Relaxed point defects in Ga12P7SbAs4 (Cm)

Each is one defect in a periodic cell, named by the atoms that it adds and removes. Nearby atoms may have rearranged, and its site needn't be the most stable one. Unless it was free, the lattice is the bulk crystal's, which may come from another functional.

Ga in place of one Sb atom (As32Ga97P56Sb7, charge -2), relaxed in r2SCAN+rVV10:
192
Lattice="-0.0028 -7.8318 12.9351 -0.0028 7.8318 12.9351 -20.3546 0 0.0044" pbc="T T T"
Ga -18.146 0 0.031
Ga -11.329 0.004 0.018
Ga -4.449 0.004 0.02
P -18.051 -0.002 2.42
Ga -11.296 -0.003 2.379
P -4.544 0.005 2.401
Ga -15.8 0 3.089
Ga -9.105 0.002 3.237
Ga -19.066 -1.958 3.298
Ga -12.509 -1.748 3.34
Ga -12.505 1.744 3.342
Ga -19.067 1.955 3.297
Ga -2.428 0.003 3.384
As -5.672 -1.953 5.575
As -15.828 0 5.566
P -9.066 0.004 5.649
As -5.672 1.961 5.575
P -19.227 -1.956 5.668
P -12.434 -1.954 5.716
P -2.263 0.002 5.732
P -19.227 1.957 5.667
P -12.432 1.956 5.718
Ga -14.656 -1.954 6.435
Ga -7.978 -1.934 6.431
Ga -18.11 0.001 6.435
Ga -4.515 0.004 6.436
Ga -7.978 1.943 6.43
Ga -14.655 1.953 6.436
Ga -11.307 -3.895 6.473
Ga -1.118 -1.955 6.475
Ga -11.301 0.002 6.481
Ga -1.118 1.959 6.475
Ga -11.307 3.899 6.475
As -18.1 -3.917 8.889
P -11.284 -3.913 8.87
As -4.513 -3.912 8.873
As -14.683 -1.961 8.873
As -7.932 -1.955 8.884
P -1.106 -1.955 8.871
As -18.099 0 8.887
P -11.284 0.002 8.884
As -4.514 0.003 8.871
As -14.683 1.958 8.874
As -7.933 1.963 8.883
P -1.106 1.96 8.871
As -18.1 3.916 8.889
P -11.283 3.918 8.871
As -4.513 3.919 8.873
Ga -2.219 0.002 9.65
Ga -19.252 -5.875 9.734
Ga -5.661 -5.871 9.73
Ga -15.816 -3.918 9.734
Ga -9.085 -3.912 9.739
Ga -2.218 -3.914 9.651
Ga -19.253 -1.958 9.732
Ga -12.385 -1.957 9.664
Ga -5.662 -1.954 9.729
Ga -15.815 -0.002 9.73
Ga -9.084 0.004 9.737
Ga -19.253 1.957 9.732
Ga -12.384 1.961 9.665
Ga -5.662 1.961 9.728
Ga -15.816 3.915 9.734
Ga -9.085 3.92 9.739
Ga -2.218 3.918 9.651
Ga -19.252 5.875 9.734
Ga -5.661 5.877 9.73
P -12.418 -5.895 12.014
P -2.258 -3.915 12.016
P -12.431 -1.963 12.027
P -2.258 0.002 12.016
P -12.43 1.968 12.028
P -2.258 3.917 12.016
P -12.417 5.899 12.013
P -19.232 -5.875 12.111
P -9.066 -3.923 12.112
P -19.232 -1.96 12.11
P -9.056 0.005 12.113
P -19.23 1.959 12.11
P -9.064 3.932 12.112
P -19.232 5.876 12.111
As -5.678 -5.87 12.17
As -15.837 -3.928 12.172
As -5.67 -1.955 12.171
As -15.839 -0.001 12.171
As -5.67 1.963 12.171
As -15.837 3.926 12.173
As -5.676 5.877 12.17
Ga -1.142 -5.873 12.741
Ga -1.143 -1.957 12.739
Ga -11.328 0.003 12.745
Ga -1.141 1.96 12.738
Ga -1.142 5.875 12.741
Ga -11.336 -3.935 12.767
Ga -11.334 3.94 12.769
Ga -14.585 -5.878 12.973
Ga -8.017 -5.892 12.986
Ga -18.158 -3.918 12.97
Ga -4.448 -3.917 12.956
Ga -14.616 -1.965 12.962
Ga -8.007 -1.964 12.967
Ga -18.162 -0.001 12.968
Ga -4.447 0.004 12.956
Ga -14.616 1.962 12.961
Ga -8.007 1.974 12.967
Ga -18.158 3.917 12.969
Ga -4.447 3.925 12.957
Ga -14.585 5.877 12.972
Ga -8.014 5.901 12.987
P -14.687 -5.869 15.346
Sb -1.135 -5.873 15.333
P -4.539 -3.911 15.336
P -14.715 -1.96 15.341
Sb -1.138 -1.953 15.332
Sb -11.326 -0.002 15.332
P -4.551 0.003 15.337
P -14.714 1.962 15.341
Sb -1.137 1.958 15.331
P -4.538 3.918 15.337
P -14.687 5.87 15.346
Sb -1.135 5.878 15.333
P -7.892 -5.898 15.364
Sb -11.351 -3.978 15.355
P -18.057 -3.914 15.359
P -7.892 -1.96 15.353
P -18.055 -0.001 15.358
P -7.892 1.965 15.353
P -18.057 3.911 15.358
Sb -11.35 3.976 15.357
P -7.888 5.905 15.364
Ga -5.677 -5.867 16.044
Ga -15.813 -3.936 16.044
Ga -15.814 3.936 16.044
Ga -5.674 5.876 16.045
Ga -5.665 -1.958 16.051
Ga -15.818 0.001 16.052
Ga -5.665 1.965 16.051
Ga -8.919 -3.934 16.205
Ga -19.074 -1.96 16.234
Ga -8.909 0.004 16.223
Ga -19.075 1.956 16.235
Ga -8.917 3.943 16.204
Ga -2.424 -3.913 16.321
Ga -12.58 -1.983 16.315
Ga -2.432 0.003 16.321
Ga -12.577 1.98 16.313
Ga -2.422 3.918 16.321
As -15.837 -3.925 18.509
As -5.672 -1.955 18.514
As -15.84 -0.002 18.514
As -5.673 1.964 18.514
As -15.838 3.923 18.51
P -9.062 -3.918 18.587
P -19.233 -1.961 18.604
P -9.059 0.006 18.595
P -19.234 1.96 18.604
P -9.062 3.929 18.585
P -2.266 -3.914 18.669
P -12.437 -1.96 18.665
P -2.267 0.002 18.668
P -12.436 1.962 18.664
P -2.266 3.917 18.668
Ga -18.122 -3.918 19.375
Ga -4.517 -3.918 19.375
Ga -14.679 -1.965 19.373
Ga -7.976 -1.963 19.37
Ga -1.123 -1.957 19.413
Ga -18.13 -0.001 19.374
Ga -11.307 0.002 19.419
Ga -4.516 0.005 19.376
Ga -14.679 1.963 19.372
Ga -7.977 1.975 19.37
Ga -1.123 1.959 19.415
Ga -18.124 3.918 19.375
Ga -4.516 3.926 19.375
As -14.686 -1.96 21.803
As -7.936 -1.953 21.817
P -1.108 -1.955 21.809
As -18.101 0 21.822
P -11.289 0.002 21.807
As -4.515 0.003 21.808
As -14.685 1.957 21.803
As -7.937 1.961 21.817
P -1.108 1.96 21.81
Ga -12.388 -1.96 22.606
Ga -2.221 0.002 22.589
Ga -12.387 1.963 22.606
Ga -15.817 -0.002 22.668
Ga -9.089 0.004 22.686
P -9.092 0.004 25.043
P -2.261 0.002 24.954
As -15.83 0 25.104

Ga in place of one Sb atom (As32Ga97P56Sb7, charge -1, atomic moments summing to 0.6 μB), relaxed in r2SCAN+rVV10:
192
Lattice="-0.0028 -7.8318 12.9351 -0.0028 7.8318 12.9351 -20.3546 0 0.0044" pbc="T T T"
Ga -18.16 0.002 0.03
Ga -4.445 0.002 0.021
Ga -11.215 -0.005 2.324
P -18.087 0 2.419
P -4.532 0.002 2.402
Ga -15.858 0.001 3.101
Ga -19.086 -1.963 3.3
Ga -9.042 -0.005 3.262
Ga -19.085 1.964 3.301
Ga -12.6 -1.676 3.399
Ga -2.42 0.003 3.39
Ga -12.6 1.665 3.395
As -5.668 -1.957 5.58
As -15.844 0.003 5.573
As -5.668 1.959 5.579
P -19.233 -1.956 5.668
P -12.443 -1.937 5.739
P -9.06 0 5.662
P -2.263 0.001 5.736
P -12.442 1.935 5.738
P -19.233 1.961 5.669
Ga -7.968 -1.943 6.438
Ga -18.13 0.002 6.439
Ga -4.512 0.002 6.442
Ga -7.968 1.945 6.436
Ga -11.299 -3.901 6.471
Ga -1.122 -1.957 6.479
Ga -14.676 -1.946 6.453
Ga -11.286 0.001 6.511
Ga -14.674 1.949 6.453
Ga -1.122 1.96 6.479
Ga -11.301 3.9 6.47
As -18.103 -3.915 8.888
P -11.283 -3.913 8.868
As -4.512 -3.916 8.874
As -14.684 -1.956 8.886
As -7.93 -1.959 8.888
P -1.107 -1.955 8.874
As -18.103 0.001 8.888
P -11.281 0.002 8.903
As -4.513 0.001 8.874
As -14.684 1.958 8.887
As -7.93 1.962 8.886
P -1.107 1.96 8.874
As -18.103 3.918 8.888
P -11.283 3.916 8.867
As -4.512 3.917 8.874
Ga -19.255 -5.874 9.734
Ga -5.657 -5.874 9.73
Ga -15.822 -3.918 9.732
Ga -9.083 -3.916 9.738
Ga -2.217 -3.915 9.653
Ga -19.256 -1.957 9.735
Ga -12.384 -1.962 9.673
Ga -5.655 -1.958 9.731
Ga -15.825 0.001 9.737
Ga -9.074 0.002 9.742
Ga -2.218 0.002 9.654
Ga -19.255 1.959 9.734
Ga -12.384 1.965 9.673
Ga -5.656 1.959 9.73
Ga -15.822 3.921 9.732
Ga -9.083 3.918 9.738
Ga -2.217 3.918 9.652
Ga -19.255 5.876 9.733
Ga -5.658 5.874 9.73
P -12.427 -5.894 12.001
P -2.259 -3.914 12.018
P -12.426 -1.967 12.04
P -2.259 0.002 12.02
P -12.426 1.971 12.041
P -2.258 3.916 12.017
P -12.427 5.899 12.001
P -19.233 -5.871 12.111
P -9.063 -3.926 12.115
P -19.231 -1.955 12.113
P -9.054 0.001 12.117
P -19.23 1.96 12.112
P -9.061 3.929 12.114
P -19.233 5.874 12.11
As -5.673 -5.872 12.169
As -15.838 -3.923 12.172
As -5.671 -1.958 12.172
As -15.835 0.002 12.177
As -5.67 1.961 12.172
As -15.838 3.928 12.172
As -5.672 5.876 12.17
Ga -1.144 -5.872 12.74
Ga -1.143 -1.956 12.741
Ga -1.142 1.96 12.741
Ga -1.144 5.875 12.739
Ga -11.33 -3.945 12.76
Ga -11.32 0.002 12.753
Ga -11.328 3.951 12.757
Ga -14.597 -5.88 12.959
Ga -8.005 -5.895 12.98
Ga -18.161 -3.914 12.969
Ga -4.447 -3.918 12.958
Ga -14.616 -1.964 12.964
Ga -8.003 -1.966 12.969
Ga -18.161 0.003 12.971
Ga -4.449 0.002 12.959
Ga -14.616 1.969 12.963
Ga -8.002 1.969 12.968
Ga -18.161 3.919 12.97
Ga -4.446 3.921 12.958
Ga -14.597 5.886 12.958
Ga -8.004 5.899 12.98
P -14.72 -5.891 15.338
Sb -1.145 -5.868 15.331
P -4.54 -3.911 15.338
P -14.709 -1.97 15.343
Sb -1.131 -1.954 15.334
Sb -11.33 -0.001 15.342
P -4.557 0.001 15.339
P -14.708 1.973 15.342
Sb -1.132 1.955 15.333
P -4.54 3.913 15.338
P -14.719 5.894 15.338
Sb -1.146 5.872 15.33
P -7.874 -5.905 15.363
Sb -11.343 -4.093 15.355
P -18.056 -3.917 15.359
P -7.906 -1.969 15.356
P -18.04 0.002 15.36
P -7.907 1.97 15.355
P -18.054 3.918 15.36
Sb -11.343 4.089 15.351
P -7.871 5.902 15.363
Ga -5.657 -5.875 16.052
Ga -15.819 -3.931 16.059
Ga -5.671 -1.964 16.053
Ga -15.804 0.001 16.06
Ga -5.672 1.965 16.053
Ga -15.818 3.933 16.059
Ga -5.654 5.877 16.053
Ga -8.909 -3.954 16.214
Ga -19.068 -1.955 16.236
Ga -8.911 0 16.225
Ga -19.068 1.957 16.236
Ga -8.91 3.953 16.213
Ga -2.425 -3.909 16.325
Ga -12.572 -2.035 16.305
Ga -2.432 0.001 16.321
Ga -12.572 2.031 16.307
Ga -2.425 3.911 16.324
As -15.838 -3.924 18.518
As -5.673 -1.958 18.514
As -15.836 0.001 18.517
As -5.673 1.961 18.514
As -15.839 3.927 18.518
P -9.06 -3.924 18.589
P -19.233 -1.956 18.603
P -9.055 0.001 18.592
P -19.233 1.961 18.603
P -9.058 3.926 18.589
P -2.267 -3.914 18.671
P -12.436 -1.968 18.655
P -2.267 0.002 18.667
P -12.437 1.969 18.656
P -2.267 3.916 18.67
Ga -18.131 -3.914 19.375
Ga -4.515 -3.917 19.378
Ga -14.678 -1.963 19.372
Ga -7.971 -1.965 19.37
Ga -1.125 -1.956 19.414
Ga -18.131 0.003 19.373
Ga -11.302 0.001 19.399
Ga -4.516 0.002 19.377
Ga -14.678 1.966 19.372
Ga -7.971 1.967 19.371
Ga -1.124 1.959 19.414
Ga -18.131 3.92 19.376
Ga -4.514 3.92 19.378
As -14.688 -1.956 21.801
As -7.935 -1.957 21.815
P -1.109 -1.955 21.808
As -18.105 0.002 21.819
P -11.287 0.001 21.789
As -4.515 0 21.808
As -14.688 1.958 21.801
As -7.935 1.958 21.817
P -1.109 1.959 21.809
Ga -12.391 -1.955 22.587
Ga -2.22 0.002 22.589
Ga -12.39 1.957 22.587
Ga -15.825 0.001 22.662
Ga -9.088 0 22.673
P -9.086 0.002 25.034
P -2.261 0.002 24.954
As -15.842 0.003 25.1
Ga -11.335 0.004 25.825

Ga in place of one As atom (As31Ga97P56Sb8, charge -2), relaxed in r2SCAN+rVV10:
192
Lattice="-0.0028 -7.8318 12.9351 -0.0028 7.8318 12.9351 -20.3546 0 0.0044" pbc="T T T"
Ga -18.164 -0.003 0.022
Ga -4.428 -0.003 0.022
P -18.059 -0.005 2.413
Sb -11.317 0.001 2.387
P -4.537 -0.004 2.404
Ga -15.826 -0.001 3.124
Ga -19.066 -1.974 3.288
Ga -8.907 -0.002 3.298
Ga -19.066 1.964 3.288
Ga -12.597 -1.963 3.379
Ga -2.412 -0.003 3.385
Ga -12.598 1.964 3.377
As -5.665 -1.958 5.585
As -15.84 -0.001 5.578
As -5.666 1.954 5.585
P -19.236 -1.97 5.653
P -12.434 -1.96 5.72
P -9.059 -0.001 5.665
P -2.261 -0.002 5.731
P -19.236 1.962 5.653
P -12.434 1.96 5.718
Ga -14.681 -1.972 6.44
Ga -7.961 -1.957 6.442
Ga -18.15 -0.004 6.431
Ga -4.502 -0.002 6.446
Ga -14.68 1.971 6.439
Ga -7.961 1.955 6.442
Ga -11.302 -3.914 6.486
Ga -1.119 -1.963 6.475
Ga -11.309 0.001 6.482
Ga -1.118 1.959 6.476
Ga -18.132 3.907 6.458
Ga -11.302 3.914 6.486
As -14.695 -1.939 8.842
As -18.092 -0.006 8.848
As -14.695 1.932 8.842
As -18.1 -3.903 8.898
P -11.286 -3.91 8.876
As -4.515 -3.92 8.873
As -7.933 -1.957 8.888
P -1.109 -1.962 8.867
P -11.298 -0.001 8.872
As -4.515 -0.003 8.876
As -7.932 1.953 8.888
P -1.106 1.952 8.868
As -18.1 3.893 8.9
P -11.285 3.91 8.876
As -4.515 3.913 8.873
Ga -19.249 -5.866 9.731
Ga -5.655 -5.878 9.728
Ga -15.81 -3.89 9.745
Ga -9.088 -3.918 9.732
Ga -2.215 -3.917 9.65
Ga -12.419 -1.959 9.665
Ga -5.657 -1.961 9.73
Ga -19.252 -1.936 9.743
Ga -9.102 -0.002 9.731
Ga -2.214 -0.005 9.652
Ga -19.248 1.924 9.745
Ga -12.419 1.958 9.663
Ga -5.656 1.955 9.73
Ga -15.81 3.882 9.745
Ga -9.087 3.915 9.732
Ga -2.214 3.904 9.651
Ga -19.248 5.856 9.732
Ga -5.655 5.872 9.728
Ga -15.834 -0.005 9.819
P -12.439 -5.868 12.021
P -2.278 -3.926 12.014
P -12.428 -1.98 12.023
P -2.261 -0.003 12.019
P -12.428 1.981 12.022
P -2.278 3.919 12.014
P -12.438 5.869 12.02
P -19.231 -5.869 12.108
P -9.037 -3.927 12.108
P -19.267 -1.948 12.115
P -9.064 0 12.11
P -19.267 1.941 12.116
P -9.038 3.925 12.108
P -19.23 5.863 12.109
As -5.667 -5.886 12.17
As -15.819 -3.903 12.182
As -5.669 -1.961 12.172
Ga -15.865 0.003 12.175
As -5.667 1.955 12.172
As -15.817 3.902 12.182
As -5.669 5.882 12.171
Ga -1.139 -5.871 12.734
Ga -11.309 -3.908 12.728
Ga -1.149 -1.974 12.732
Ga -11.348 0.001 12.724
Ga -1.149 1.969 12.733
Ga -11.309 3.91 12.729
Ga -1.139 5.864 12.734
Ga -14.643 -5.864 12.947
Ga -18.156 -3.892 12.943
Ga -14.65 -1.864 12.944
Ga -14.647 1.867 12.944
Ga -18.155 3.885 12.944
Ga -14.641 5.864 12.947
Ga -7.989 -5.881 12.966
Ga -4.449 -3.925 12.955
Ga -7.998 -1.956 12.964
Ga -18.097 -0.004 12.954
Ga -4.439 -0.003 12.955
Ga -7.996 1.955 12.964
Ga -4.45 3.921 12.954
Ga -7.991 5.88 12.966
P -14.724 -5.874 15.332
Sb -1.138 -5.872 15.328
P -18.058 -3.912 15.345
Sb -11.315 -3.907 15.324
P -4.547 -3.921 15.337
Sb -1.134 -1.961 15.33
Sb -11.333 -0.002 15.33
P -4.545 -0.003 15.338
P -14.705 1.972 15.35
Sb -1.133 1.956 15.331
P -18.058 3.903 15.346
Sb -11.314 3.908 15.326
P -4.546 3.915 15.336
P -14.723 5.873 15.333
Sb -1.138 5.866 15.327
P -7.883 -5.877 15.355
P -14.705 -1.974 15.35
P -7.887 -1.96 15.355
P -18.079 -0.005 15.376
P -7.887 1.957 15.355
P -7.882 5.874 15.355
Ga -15.828 -0.001 16.029
Ga -5.656 -5.879 16.059
Ga -15.826 -3.906 16.057
Ga -5.658 -1.961 16.054
Ga -5.658 1.955 16.055
Ga -15.825 3.903 16.056
Ga -5.655 5.872 16.06
Ga -8.91 -3.92 16.233
Ga -19.066 -1.954 16.247
Ga -8.921 -0.002 16.227
Ga -19.066 1.944 16.248
Ga -8.909 3.916 16.234
Ga -2.422 -3.911 16.321
Ga -12.613 -1.962 16.342
Ga -2.419 -0.003 16.319
Ga -12.612 1.961 16.342
Ga -2.421 3.905 16.321
As -15.853 -3.914 18.512
As -5.666 -1.959 18.515
As -15.845 -0.002 18.506
As -5.667 1.954 18.515
As -15.852 3.912 18.511
P -9.057 -3.917 18.602
P -19.233 -1.967 18.613
P -9.063 -0.001 18.6
P -19.234 1.959 18.614
P -9.057 3.916 18.603
P -2.268 -3.914 18.668
P -12.442 -1.961 18.685
P -2.261 -0.003 18.666
P -12.442 1.96 18.684
P -2.268 3.909 18.668
Ga -4.509 -3.918 19.378
Ga -14.696 -1.956 19.387
Ga -7.962 -1.957 19.372
Ga -1.115 -1.961 19.417
Ga -18.13 -0.004 19.382
Ga -11.309 0 19.422
Ga -4.503 -0.002 19.376
Ga -14.696 1.954 19.386
Ga -7.962 1.955 19.372
Ga -1.117 1.955 19.417
Ga -18.135 3.916 19.392
Ga -4.509 3.913 19.378
As -14.698 -1.97 21.817
As -7.934 -1.958 21.818
P -1.112 -1.965 21.811
As -18.111 -0.005 21.831
P -11.289 -0.001 21.813
As -4.513 -0.003 21.807
As -14.698 1.963 21.816
As -7.934 1.956 21.819
P -1.113 1.954 21.81
Ga -12.4 -1.963 22.589
Ga -2.214 -0.006 22.59
Ga -12.4 1.962 22.59
Ga -15.826 -0.003 22.669
Ga -9.089 -0.001 22.668
P -9.066 0 25.044
P -2.252 -0.003 24.954
As -15.841 -0.001 25.105
Ga -11.338 0.001 25.666

Ga in place of one P atom (As32Ga97P55Sb8, charge -2), relaxed in r2SCAN+rVV10:
192
Lattice="-0.0028 -7.8318 12.9351 -0.0028 7.8318 12.9351 -20.3546 0 0.0044" pbc="T T T"
Ga -18.162 -0.001 0.037
Ga -4.451 0.001 0.023
P -18.059 -0.003 2.426
Sb -11.27 -0.003 2.373
P -4.552 0.001 2.401
Ga -15.824 -0.002 3.125
Ga -19.082 -1.961 3.303
Ga -8.837 -0.002 3.303
Ga -19.081 1.955 3.302
Ga -12.586 -1.926 3.404
Ga -2.439 0.002 3.39
Ga -12.584 1.92 3.405
As -5.653 -1.99 5.582
As -15.845 -0.002 5.587
Ga -9.081 0.003 5.648
As -5.653 1.994 5.583
P -19.236 -1.961 5.67
P -12.495 -1.961 5.746
P -2.273 0.001 5.735
P -19.235 1.956 5.67
P -12.496 1.958 5.746
Ga -14.705 -1.984 6.442
Ga -7.984 -1.931 6.427
Ga -18.132 -0.002 6.436
Ga -4.54 0.002 6.42
Ga -7.98 1.934 6.427
Ga -14.706 1.982 6.44
Ga -11.289 -3.893 6.454
Ga -1.127 -1.955 6.473
Ga -11.297 -0.002 6.472
Ga -1.126 1.955 6.473
Ga -11.288 3.889 6.452
As -18.112 -3.92 8.888
P -11.281 -3.911 8.86
As -4.507 -3.911 8.861
As -14.693 -1.963 8.878
As -7.911 -1.984 8.893
P -1.112 -1.956 8.87
As -18.11 -0.001 8.886
P -11.312 -0.002 8.894
As -4.525 0 8.865
As -14.693 1.957 8.876
As -7.911 1.982 8.892
P -1.112 1.956 8.87
As -18.111 3.916 8.888
P -11.281 3.904 8.858
As -4.506 3.912 8.864
Ga -2.221 -3.918 9.649
Ga -2.236 0 9.644
Ga -2.22 3.918 9.649
Ga -19.261 -5.878 9.736
Ga -5.652 -5.87 9.71
Ga -15.829 -3.916 9.731
Ga -9.077 -3.906 9.735
Ga -19.264 -1.958 9.731
Ga -12.386 -1.954 9.661
Ga -5.661 -1.962 9.738
Ga -15.827 -0.003 9.728
Ga -9.074 -0.002 9.69
Ga -12.388 1.949 9.661
Ga -19.264 1.956 9.731
Ga -5.662 1.961 9.737
Ga -15.828 3.909 9.731
Ga -9.077 3.904 9.734
Ga -19.26 5.875 9.737
Ga -5.651 5.871 9.71
P -12.441 -5.866 12.001
P -2.255 -3.917 12.015
P -12.436 -1.966 12.027
P -2.263 0 12.014
P -12.437 1.961 12.027
P -2.255 3.917 12.015
P -12.441 5.862 12.001
P -19.236 -5.877 12.114
As -5.659 -5.871 12.145
P -9.068 -3.909 12.103
P -19.233 -1.958 12.109
P -9.056 -0.001 12.088
P -19.233 1.956 12.11
P -9.067 3.91 12.102
P -19.235 5.875 12.114
As -5.658 5.873 12.145
As -15.848 -3.917 12.173
As -5.664 -1.958 12.177
As -15.839 -0.003 12.171
As -5.664 1.961 12.177
As -15.848 3.912 12.174
Ga -1.148 -5.876 12.742
Ga -1.146 -1.956 12.735
Ga -11.317 -0.002 12.74
Ga -1.147 1.957 12.735
Ga -1.148 5.877 12.742
Ga -11.323 -3.922 12.761
Ga -11.323 3.918 12.759
Ga -7.988 -5.855 12.947
Ga -7.988 5.857 12.947
Ga -14.615 -5.875 12.959
Ga -18.17 -3.917 12.97
Ga -4.444 -3.915 12.958
Ga -14.613 -1.962 12.964
Ga -8 -1.953 12.97
Ga -18.163 -0.001 12.968
Ga -4.449 0.002 12.965
Ga -14.614 1.957 12.964
Ga -8.001 1.953 12.969
Ga -18.17 3.916 12.971
Ga -4.444 3.918 12.959
Ga -14.615 5.871 12.959
P -14.712 -5.878 15.337
P -7.871 -5.865 15.295
Sb -1.143 -5.876 15.334
Sb -11.312 -3.94 15.348
P -4.536 -3.913 15.335
P -14.722 -1.964 15.343
Sb -1.137 -1.956 15.325
Sb -11.318 -0.006 15.334
P -4.541 0.002 15.343
P -14.721 1.958 15.343
Sb -1.136 1.959 15.325
Sb -11.311 3.935 15.347
P -4.536 3.917 15.336
P -14.714 5.875 15.337
P -7.872 5.864 15.296
Sb -1.144 5.879 15.333
P -18.063 -3.917 15.358
P -7.886 -1.963 15.358
P -18.058 -0.002 15.357
P -7.887 1.962 15.357
P -18.062 3.913 15.358
Ga -5.668 -5.865 16.064
Ga -15.83 -3.925 16.059
Ga -5.657 -1.959 16.059
Ga -15.827 -0.003 16.06
Ga -5.658 1.963 16.058
Ga -15.829 3.92 16.059
Ga -5.669 5.867 16.065
Ga -8.883 -3.94 16.244
Ga -19.08 -1.958 16.238
Ga -8.898 -0.001 16.23
Ga -19.08 1.953 16.237
Ga -8.885 3.938 16.245
Ga -2.423 -3.911 16.323
Ga -12.593 -1.973 16.324
Ga -2.422 0.002 16.322
Ga -12.59 1.964 16.322
Ga -2.423 3.914 16.324
As -15.879 -3.906 18.515
As -5.669 -1.961 18.519
As -15.833 -0.002 18.518
As -5.668 1.967 18.518
As -15.876 3.902 18.515
P -9.037 -3.896 18.607
P -19.241 -1.943 18.604
P -9.057 0.001 18.593
P -19.238 1.942 18.604
P -9.037 3.895 18.607
P -2.238 -3.902 18.666
P -12.441 -1.965 18.668
P -2.269 0.001 18.666
P -12.442 1.964 18.667
P -2.235 3.901 18.665
Ga -18.156 -3.905 19.375
Ga -4.485 -3.919 19.363
Ga -14.682 -1.968 19.372
Ga -7.982 -1.951 19.36
Ga -1.122 -1.947 19.411
Ga -18.121 -0.002 19.374
Ga -11.301 0 19.401
Ga -4.518 0.003 19.364
Ga -1.119 1.946 19.412
Ga -14.682 1.962 19.374
Ga -7.979 1.953 19.36
Ga -18.154 3.903 19.374
Ga -4.483 3.925 19.362
As -14.692 -1.965 21.804
As -7.936 -1.958 21.812
P -1.108 -1.955 21.806
As -18.106 -0.002 21.823
P -11.288 -0.004 21.797
As -4.513 0.001 21.795
As -14.692 1.957 21.806
As -7.937 1.957 21.811
P -1.109 1.956 21.806
Ga -12.385 -1.974 22.573
Ga -2.223 0 22.585
Ga -12.385 1.966 22.574
Ga -15.824 -0.004 22.662
Ga -9.08 -0.001 22.669
P -9.066 0 25.042
P -2.266 0 24.95
As -15.846 -0.002 25.103
Ga -11.349 -0.002 25.674
